Relaxed surfaces of CsAsSe2 (P21/c)

Miller indices refer to the conventional cell with roughly a = 7.2 Å, b = 14.9 Å, c = 11.4 Å, beta = 115.0°. A slab's termination, or an adsorbate's site, needn't be the most stable one. Unless it was free, the lattice is the bulk crystal's, which may come from another functional.

A (010) slab (8 As, 8 Cs and 16 Se atoms), relaxed in r2SCAN:
32
Lattice="7.2526 0 0 2.4917 10.3035 0 0 0 30.0942" pbc="T T F"
Cs 5.806 5.456 8.287
Se 3.795 2.49 8.672
Se 2.234 5.817 9.417
Se 7.646 2.566 9.758
Se 4.382 8.709 9.806
Cs 8.039 9.722 9.788
As 2.568 3.524 10.313
As 3.713 6.883 11.046
As 6.025 3.421 11.445
As 7.151 6.785 12.23
Se 5.416 1.573 12.694
Se 2.095 7.744 12.724
Cs 1.836 0.661 12.817
Se 7.454 4.509 13.11
Se 6.031 7.815 13.977
Cs 3.762 4.752 14.316
Cs 8.634 9.904 15.779
Se 1.159 2.663 16.117
Se 5.074 9.661 16.984
Cs 6.709 5.813 17.277
Se 4.475 2.592 17.371
Se 3.035 6.725 17.4
As 2.279 1.633 17.864
As 3.645 8.573 18.649
As 6.094 1.731 19.048
As 7.44 8.676 19.781
Se 6.762 3.557 20.288
Cs 3.167 4.57 20.306
Se 5.266 7.718 20.336
Se 4.614 0.665 20.677
Se 8.667 7.641 21.422
Cs 0.934 0.305 21.807

A (10-2) slab (24 As, 24 Cs and 48 Se atoms), relaxed in r2SCAN:
96
Lattice="14.1814 0 0 0 15.1441 0 0 0 34.1879" pbc="T T F"
Se 9.767 10.64 8.251
Se 2.676 12.076 8.251
Cs 5.994 10.539 8.749
Cs 13.085 12.178 8.749
As 9.902 8.773 9.623
As 2.811 13.943 9.623
Cs 1.625 9.158 10.327
Cs 8.716 13.558 10.327
Se 12.067 9.201 10.655
Se 4.976 13.515 10.655
As 6.756 7.687 11.145
As 13.846 15.029 11.145
Se 8.402 9.447 11.489
Se 1.311 13.269 11.489
Se 7.206 1.369 11.68
Se 0.115 6.203 11.68
Se 4.839 8.793 11.872
Se 11.93 13.923 11.872
Se 3.644 1.756 12.024
Se 10.735 5.816 12.024
As 5.418 0.142 12.414
As 12.509 7.43 12.414
Se 0.057 1.443 12.995
Se 7.148 6.129 12.995
Se 0.622 10.359 13.554
Se 7.712 12.357 13.554
Cs 10.29 1.619 13.712
Cs 3.2 5.953 13.712
As 2.271 0.945 13.87
As 9.361 6.627 13.87
Cs 11.028 10.672 13.923
Cs 3.937 12.044 13.923
Cs 6.076 3.054 14.946
Cs 13.167 4.518 14.946
As 0.633 8.567 15.028
As 7.724 14.149 15.028
Cs 6.699 9.113 15.303
Cs 13.79 13.603 15.303
Se 2.321 2.672 15.426
Se 9.412 4.9 15.426
Se 2.829 9.058 15.978
Se 9.919 13.658 15.978
As 11.578 7.773 16.461
As 4.488 14.943 16.461
Se 13.343 9.432 16.797
Se 6.252 13.285 16.797
Se 12.235 1.412 16.88
Se 5.144 6.16 16.88
Se 9.806 8.984 17.308
Se 2.715 13.732 17.308
Se 8.698 1.86 17.391
Se 1.607 5.713 17.391
As 10.462 0.201 17.727
As 3.372 7.371 17.727
Se 5.031 1.486 18.21
Se 12.121 6.086 18.21
Se 5.539 10.244 18.762
Se 12.629 12.472 18.762
Cs 1.16 1.541 18.885
Cs 8.251 6.031 18.885
As 7.226 0.995 19.16
As 0.136 6.577 19.16
Cs 1.783 10.626 19.242
Cs 8.874 12.09 19.242
Cs 11.013 3.1 20.265
Cs 3.922 4.472 20.265
As 5.589 8.517 20.318
As 12.68 14.199 20.318
Cs 11.75 9.192 20.476
Cs 4.66 13.525 20.476
Se 7.238 2.787 20.634
Se 0.147 4.785 20.634
Se 7.802 9.016 21.193
Se 0.712 13.701 21.193
As 2.441 7.714 21.774
As 9.532 15.002 21.774
Se 4.215 9.328 22.164
Se 11.306 13.388 22.164
Se 3.02 1.221 22.316
Se 10.111 6.351 22.316
Se 0.654 8.941 22.508
Se 7.744 13.775 22.508
Se 13.639 1.875 22.699
Se 6.548 5.697 22.699
As 1.104 0.115 23.043
As 8.194 7.457 23.043
Se 9.974 1.629 23.533
Se 2.883 5.943 23.533
Cs 6.234 1.586 23.86
Cs 13.325 5.986 23.86
As 12.139 1.201 24.565
As 5.048 6.371 24.565
Cs 1.865 2.967 25.439
Cs 8.956 4.605 25.439
Se 12.274 3.068 25.937
Se 5.183 4.504 25.937

A (011) slab (16 As, 16 Cs and 32 Se atoms), relaxed in r2SCAN:
64
Lattice="7.2526 0 0 2.4917 18.3168 0 0 0 32.7622" pbc="T T F"
Cs 7.534 8.048 8.38
Se 7.609 11.688 8.401
Se 1.295 4.42 8.463
Se 5.219 3.287 9.083
Cs 9.126 18.203 9.46
Se 3.022 0.218 9.79
Cs 6.137 14.785 10.122
As 7.393 3.472 10.199
As 8.366 11.714 10.547
Se 2.561 13.718 10.486
As 3.57 2.295 10.656
Se 2.769 9.851 10.736
Cs 3.473 6.135 10.979
As 4.927 10.83 11.259
Se 6.049 8.801 11.492
Se 7.022 5.384 11.728
Se 4.962 1.54 12.544
Se 8.417 16.339 12.712
As 2.259 14.294 12.847
Se 4.454 15.211 13.406
Cs 1.32 0.638 13.483
As 1.227 4.542 13.485
As 6.07 13.332 13.649
Se 4.621 11.379 13.662
As 4.665 3.505 14.003
Cs 8.363 10.234 14.142
Se 1.869 6.561 14.413
Cs 5.451 7.241 14.949
Se 6.851 3.575 15.081
Se 3.552 2.586 15.815
Se 6.695 13.379 15.87
Cs 6.711 17.093 16.061
Cs 3.033 13.745 16.701
Se 3.7 9.935 16.947
Se 3.049 17.458 16.892
Se 7.655 8.945 17.681
Cs 1.802 5.28 17.813
Se 5.383 5.96 18.35
Cs 6.142 2.286 18.62
As 2.587 9.015 18.759
Se 2.631 1.142 19.1
As 3.675 17.506 19.113
As 6.025 7.979 19.277
Cs 5.932 11.883 19.279
Se 5.29 15.627 19.357
As 7.485 16.544 19.915
Se 8.58 14.499 20.05
Se 2.29 10.981 20.218
Se 7.483 7.137 21.034
Se 1.204 3.72 21.27
As 2.326 1.691 21.503
Cs 3.779 6.386 21.783
Se 4.483 2.67 22.027
As 3.682 10.226 22.106
As 6.139 0.807 22.215
Se 7.183 17.119 22.276
As 7.112 9.049 22.563
Cs 3.607 16.053 22.64
Se 4.23 12.303 22.973
Cs 7.871 12.635 23.302
Se 2.034 9.234 23.679
Se 5.957 8.101 24.299
Se 6.896 0.833 24.361
Cs 6.971 4.473 24.382

A (11-2) slab (24 As, 24 Cs and 48 Se atoms), relaxed in r2SCAN with the first 50 atoms held:
96
Lattice="14.1814 0 0 -4.9833 16.0346 0 0 0 33.1552" pbc="T T F"
Cs -1.73 5.939 12.774
Cs 1.081 2.725 13.114
Se -3.705 13.542 13.167
As 4.343 6.417 13.274
Se 11.466 2.224 13.433
As 8.709 15.203 13.441
Cs 8.172 4.076 13.584
Se 6.934 13.784 13.839
Se 9.806 10.033 14.033
Se 4.375 4.27 14.145
Se 7.247 0.519 14.34
Cs 6.01 10.227 14.595
Se 2.715 12.079 14.745
As 0.489 15.134 14.738
As 9.838 7.886 14.904
Se 3.705 0.761 15.012
Cs -1.081 11.578 15.065
Cs 1.73 8.364 15.405
Se 0.054 0.162 15.657
Se 0.157 5.044 15.914
As 6.602 6.661 16.048
Se -2.162 8.065 15.986
Cs 10.344 0.035 16.299
Se 10.796 4.438 16.291
As -2.748 15.385 16.395
As 2.748 13.221 16.761
Se 8.369 8.134 16.864
Cs 8.82 12.536 16.856
As -1.618 5.91 17.107
Se 7.145 4.506 17.169
Se 4.827 7.527 17.241
Se 4.929 12.409 17.498
Cs 3.254 4.207 17.751
Cs 6.064 0.994 18.091
Se 1.278 11.811 18.143
As 9.326 4.685 18.251
Se 2.268 0.492 18.41
As -0.489 13.472 18.417
Cs 13.155 2.344 18.56
Se -2.264 12.052 18.815
Se 0.608 8.301 19.01
Se 9.359 2.539 19.122
Se 7.247 14.822 19.317
Cs 10.993 8.496 19.571
Se 7.699 10.347 19.722
As 5.472 13.403 19.714
As 0.64 6.155 19.881
Cs 3.902 9.846 20.041
Se 3.705 15.064 19.988
Cs 6.713 6.632 20.381
As 9.31 0.977 8.741
Se 2.484 15.706 9.097
Se 4.93 11.908 9.154
Cs 1.277 12.17 9.539
Se -2.231 13.581 9.764
As 5.003 9.733 9.906
Se 11.237 0.149 10.129
Cs 8.17 13.24 10.114
Se 9.141 2.89 10.307
Cs 10.872 9.969 10.602
As 1.752 8.387 10.979
As 11.42 2.383 11.112
Se 9.346 6.728 11.054
Se 7.123 9.857 11.108
Cs 5.56 1.748 11.315
Se 5.786 6.246 11.316
As -2.229 14.841 11.689
Se 3.439 9.875 11.857
Cs 3.913 14.23 12.036
Se -0.119 9.24 12.064
Se 2.154 6.258 12.192
As 7.583 7.652 12.195
Se -0.033 14.136 12.512
Se 0.033 14.47 20.643
As 11.582 4.92 20.96
Se 2.829 6.314 20.963
Se 5.103 3.331 21.091
Cs -3.913 14.376 21.119
Se 1.545 2.696 21.298
As 2.229 13.765 21.466
Se -0.803 6.325 21.839
Cs -0.577 10.824 21.841
Se 12.042 2.714 22.047
As 7.745 10.189 22.043
Se 9.819 5.843 22.101
As 3.231 4.184 22.176
Cs 8.293 2.602 22.553
Se 10.024 9.681 22.849
Se 7.928 12.422 23.026
Cs 6.011 15.366 23.041
As -0.02 2.839 23.25
Se 2.231 15.025 23.391
Cs 3.706 0.401 23.616
Se 0.053 0.664 24.001
Se -2.484 12.901 24.059
As 9.855 11.595 24.414
